Relaxed structures: P42/mnm RuO2(101) on Fm-3m Li2O(111)

3 cells of RuO2(101) on 8 of Li2O(111), with [10-1] along [1-21]; the film is strained by +2.7% and −3.7% in the plane and +0.6% along its normal. The learned potential PET-MAD placed the film on the substrate, for up to three pairs of terminations. DFT then relaxed up to 6 Å on each side of the interface, with the rest of the substrate held and the rest of the film rigid, and the same atoms of each slab alone.

The interface (112 Li, 116 O and 30 Ru atoms), relaxed in r2SCAN+rVV10:
258
Lattice="0 5.5906 0 -12.9109 0 0 0 0 44.8" pbc="T T F"
Li -12.909 1.861 7.087
Li -9.681 1.861 7.087
Li -6.454 1.861 7.087
Li -3.226 1.861 7.087
Li -11.295 4.657 7.087
Li -8.067 4.657 7.087
Li -4.84 4.657 7.087
Li -1.612 4.657 7.087
O -11.295 2.794 7.714
O -8.067 2.794 7.714
O -4.839 2.794 7.714
O -1.611 2.794 7.714
O -12.908 5.589 7.714
O -9.681 5.589 7.714
O -6.453 5.589 7.714
O -3.225 5.589 7.714
Li -11.293 0.932 8.373
Li -8.065 0.932 8.373
Li -4.837 0.932 8.373
Li -1.61 0.932 8.373
Li -12.907 3.727 8.373
Li -9.679 3.727 8.373
Li -6.451 3.727 8.373
Li -3.223 3.727 8.373
Li -11.297 2.793 9.685
Li -8.069 2.793 9.685
Li -4.841 2.793 9.685
Li -1.613 2.793 9.685
Li -9.683 5.588 9.685
Li -6.455 5.588 9.685
Li -3.227 5.588 9.685
Li 0 5.588 9.685
O -11.292 0.931 10.342
O -8.065 0.931 10.342
O -4.837 0.931 10.342
O -1.609 0.931 10.342
O -12.906 3.726 10.342
O -9.679 3.726 10.342
O -6.451 3.726 10.342
O -3.223 3.726 10.342
Li -9.682 1.862 10.988
Li -6.454 1.862 10.988
Li -3.227 1.862 10.988
Li 0.001 1.862 10.988
Li -11.296 4.657 10.988
Li -8.068 4.657 10.988
Li -4.84 4.657 10.988
Li -1.613 4.657 10.988
Li -11.297 0.932 12.294
Li -8.069 0.932 12.294
Li -4.842 0.932 12.294
Li -1.614 0.932 12.294
Li -9.683 3.727 12.294
Li -6.455 3.727 12.294
Li -3.228 3.727 12.294
Li 0 3.727 12.294
O -9.683 1.864 12.953
O -6.455 1.864 12.953
O -3.228 1.864 12.953
O 0 1.864 12.953
O -11.297 4.659 12.953
O -8.069 4.659 12.953
O -4.842 4.659 12.953
O -1.614 4.659 12.953
Li -9.683 0 13.611
Li -6.455 0 13.611
Li -3.228 0 13.611
Li 0 0 13.611
Li -11.297 2.795 13.611
Li -8.069 2.795 13.611
Li -4.842 2.795 13.611
Li -1.614 2.795 13.611
Li -9.683 1.864 14.929
Li -6.455 1.864 14.929
Li -3.228 1.864 14.929
Li 0 1.864 14.929
Li -11.297 4.659 14.929
Li -8.069 4.659 14.929
Li -4.842 4.659 14.929
Li -1.614 4.659 14.929
O -9.683 0 15.588
O -6.455 0 15.588
O -3.228 0 15.588
O 0 0 15.588
O -11.297 2.795 15.588
O -8.069 2.795 15.588
O -4.842 2.795 15.588
O -1.614 2.795 15.588
Li -11.297 0.932 16.247
Li -8.069 0.932 16.247
Li -4.842 0.932 16.247
Li -1.614 0.932 16.247
Li -9.683 3.727 16.247
Li -6.455 3.727 16.247
Li -3.228 3.727 16.247
Li 0 3.727 16.247
Li -9.683 0 17.565
Li -6.455 0 17.565
Li -3.228 0 17.565
Li 0 0 17.565
Li -11.297 2.795 17.565
Li -8.069 2.795 17.565
Li -4.842 2.795 17.565
Li -1.614 2.795 17.565
O -11.297 0.932 18.224
O -8.069 0.932 18.224
O -4.842 0.932 18.224
O -1.614 0.932 18.224
O -9.683 3.727 18.224
O -6.455 3.727 18.224
O -3.228 3.727 18.224
O 0 3.727 18.224
Li -9.683 1.864 18.882
Li -6.455 1.864 18.882
Li -3.228 1.864 18.882
Li 0 1.864 18.882
Li -11.297 4.659 18.882
Li -8.069 4.659 18.882
Li -4.842 4.659 18.882
Li -1.614 4.659 18.882
Li -11.282 0.928 20.211
Li -8.072 0.93 20.227
Li -4.862 0.932 20.195
Li -1.606 0.934 20.177
Li -12.892 3.727 20.194
Li -9.681 3.725 20.227
Li -6.471 3.724 20.211
Li -3.236 3.729 20.177
O -12.9 1.855 20.828
O -3.24 1.877 20.81
O -4.853 4.651 20.828
O -1.602 4.673 20.81
O -9.667 1.847 20.914
O -6.474 1.87 20.893
O -8.087 4.642 20.915
O -11.28 4.665 20.892
Li -3.238 0.018 21.447
Li -1.605 2.814 21.447
Li -12.905 0.002 21.497
Li -11.288 2.774 21.537
Li -4.849 2.797 21.498
Li -6.465 5.569 21.538
Li -8.086 2.788 21.568
Li -9.668 5.584 21.568
Li -3.21 1.909 22.756
Li -0.044 1.865 22.803
Li -4.799 4.66 22.804
Li -1.633 4.705 22.755
Li -6.439 1.837 22.901
Li -11.315 4.633 22.899
Li -9.678 1.833 23
Li -8.077 4.628 23.001
O -3.232 0.026 23.348
O -1.611 2.821 23.349
O -0.067 0.003 23.511
O -11.365 2.771 23.453
O -4.776 2.798 23.512
O -6.389 5.566 23.454
O -8.09 2.768 23.723
O -9.665 5.563 23.722
Li -4.74 0.951 24.082
Li -1.732 1.023 24.105
Li -0.102 3.746 24.081
Li -3.111 3.818 24.105
Li -11.412 0.936 24.176
Li -6.342 3.731 24.177
Li -7.933 0.877 24.329
Li -9.823 3.673 24.329
O -11.209 1.2 26.01
O -6.892 1.178 25.985
O -2.538 1.223 25.955
O -10.868 3.973 25.985
O -6.551 3.995 26.01
O -2.311 4.018 25.955
Ru -11.999 2.707 26.744
Ru -7.715 2.72 26.67
Ru -3.408 2.711 26.719
Ru -10.045 5.515 26.67
Ru -5.761 5.502 26.743
Ru -1.441 5.506 26.719
O -9.076 1.545 27.463
O -4.758 1.539 27.494
O -0.449 1.534 27.502
O -8.684 4.339 27.463
O -4.401 4.329 27.502
O -0.092 4.334 27.494
O -10.8 0.104 28.453
O -6.518 0.12 28.493
O -2.224 0.125 28.467
O -11.242 2.916 28.493
O -6.96 2.899 28.453
O -2.626 2.921 28.467
Ru -9.934 1.703 29.24
Ru -5.644 1.718 29.25
Ru -1.335 1.715 29.249
Ru -12.117 4.513 29.25
Ru -7.827 4.498 29.24
Ru -3.514 4.51 29.249
O -8.659 0.521 30.047
O -0.051 0.527 30.05
O -9.102 3.316 30.048
O -4.359 0.528 30.054
O -4.798 3.322 30.05
O -0.491 3.324 30.055
O -10.79 1.862 31.031
O -6.492 1.87 31.034
O -2.188 1.869 31.034
O -11.268 4.665 31.034
O -6.971 4.657 31.031
O -2.661 4.664 31.034
Ru -12.108 0.693 31.822
Ru -7.804 0.693 31.822
Ru -3.501 0.693 31.822
Ru -9.956 3.489 31.823
Ru -5.652 3.489 31.823
Ru -1.349 3.489 31.823
O -12.9 2.352 32.588
O -8.597 2.352 32.588
O -4.293 2.352 32.588
O -9.163 5.146 32.588
O -4.859 5.146 32.588
O -0.556 5.146 32.588
O -11.272 0.871 33.596
O -6.968 0.871 33.596
O -2.664 0.871 33.596
O -10.793 3.666 33.597
O -6.489 3.666 33.597
O -2.186 3.666 33.597
Ru -12.081 2.483 34.395
Ru -7.777 2.483 34.395
Ru -3.474 2.483 34.395
Ru -9.983 5.279 34.397
Ru -5.679 5.279 34.397
Ru -1.375 5.279 34.397
O -9.097 1.289 35.167
O -4.794 1.289 35.167
O -0.49 1.289 35.167
O -8.66 4.087 35.168
O -4.356 4.087 35.168
O -0.053 4.087 35.168
O -11.21 2.638 36.157
O -6.906 2.638 36.157
O -2.603 2.638 36.157
O -10.853 5.434 36.16
O -6.549 5.434 36.16
O -2.245 5.434 36.16
Ru -9.837 1.466 36.932
Ru -5.533 1.466 36.932
Ru -1.23 1.466 36.932
Ru -12.224 4.261 36.932
Ru -7.92 4.261 36.932
Ru -3.616 4.261 36.932
O -8.735 0.176 37.687
O -4.432 0.176 37.687
O -0.128 0.176 37.687
O -9.023 2.969 37.685
O -4.72 2.969 37.685
O -0.416 2.969 37.685

The strained slab of P42/mnm RuO2(101) alone (60 O and 30 Ru atoms), relaxed in r2SCAN+rVV10:
90
Lattice="0 5.5906 0 -12.9109 0 0 0 0 25.6" pbc="T T F"
O -11.17 1.201 6.941
O -6.867 1.2 6.941
O -2.563 1.201 6.941
O -10.894 3.996 6.941
O -6.591 3.996 6.941
O -2.287 3.996 6.941
Ru -11.977 2.698 7.699
Ru -7.673 2.698 7.699
Ru -3.369 2.698 7.699
Ru -10.088 5.494 7.699
Ru -5.785 5.494 7.699
Ru -1.481 5.494 7.699
O -9.051 1.529 8.468
O -4.747 1.529 8.468
O -0.444 1.53 8.468
O -8.71 4.325 8.468
O -4.406 4.325 8.468
O -0.103 4.325 8.468
O -10.834 0.124 9.452
O -6.53 0.124 9.452
O -2.227 0.124 9.452
O -11.231 2.919 9.452
O -6.927 2.919 9.452
O -2.624 2.919 9.452
Ru -9.937 1.707 10.227
Ru -5.634 1.707 10.227
Ru -1.33 1.707 10.227
Ru -12.127 4.502 10.227
Ru -7.824 4.502 10.227
Ru -3.52 4.502 10.227
O -8.664 0.516 11.035
O -4.361 0.516 11.035
O -0.057 0.516 11.035
O -9.096 3.312 11.035
O -4.793 3.312 11.036
O -0.489 3.312 11.035
O -10.795 1.861 12.014
O -6.491 1.861 12.014
O -2.188 1.861 12.014
O -11.27 4.656 12.014
O -6.966 4.656 12.014
O -2.662 4.656 12.014
Ru -12.108 0.686 12.805
Ru -7.804 0.686 12.805
Ru -3.501 0.686 12.805
Ru -9.956 3.482 12.806
Ru -5.653 3.482 12.806
Ru -1.349 3.482 12.806
O -12.9 2.345 13.57
O -8.597 2.345 13.57
O -4.293 2.345 13.57
O -9.163 5.139 13.57
O -4.86 5.139 13.57
O -0.556 5.139 13.57
O -11.272 0.864 14.578
O -6.968 0.864 14.578
O -2.665 0.864 14.578
O -10.793 3.659 14.579
O -6.489 3.659 14.579
O -2.186 3.659 14.579
Ru -12.081 2.476 15.377
Ru -7.778 2.476 15.377
Ru -3.474 2.476 15.377
Ru -9.983 5.271 15.379
Ru -5.679 5.271 15.379
Ru -1.376 5.271 15.379
O -9.098 1.282 16.15
O -4.794 1.282 16.15
O -0.49 1.282 16.15
O -8.66 4.08 16.15
O -4.356 4.08 16.15
O -0.053 4.08 16.15
O -11.21 2.631 17.139
O -6.907 2.631 17.139
O -2.603 2.631 17.139
O -10.853 5.427 17.142
O -6.549 5.427 17.142
O -2.246 5.427 17.142
Ru -9.837 1.459 17.914
Ru -5.534 1.459 17.914
Ru -1.23 1.459 17.914
Ru -12.224 4.254 17.914
Ru -7.92 4.254 17.914
Ru -3.617 4.254 17.914
O -8.736 0.169 18.669
O -4.432 0.169 18.669
O -0.128 0.169 18.669
O -9.023 2.962 18.668
O -4.72 2.962 18.668
O -0.416 2.962 18.668
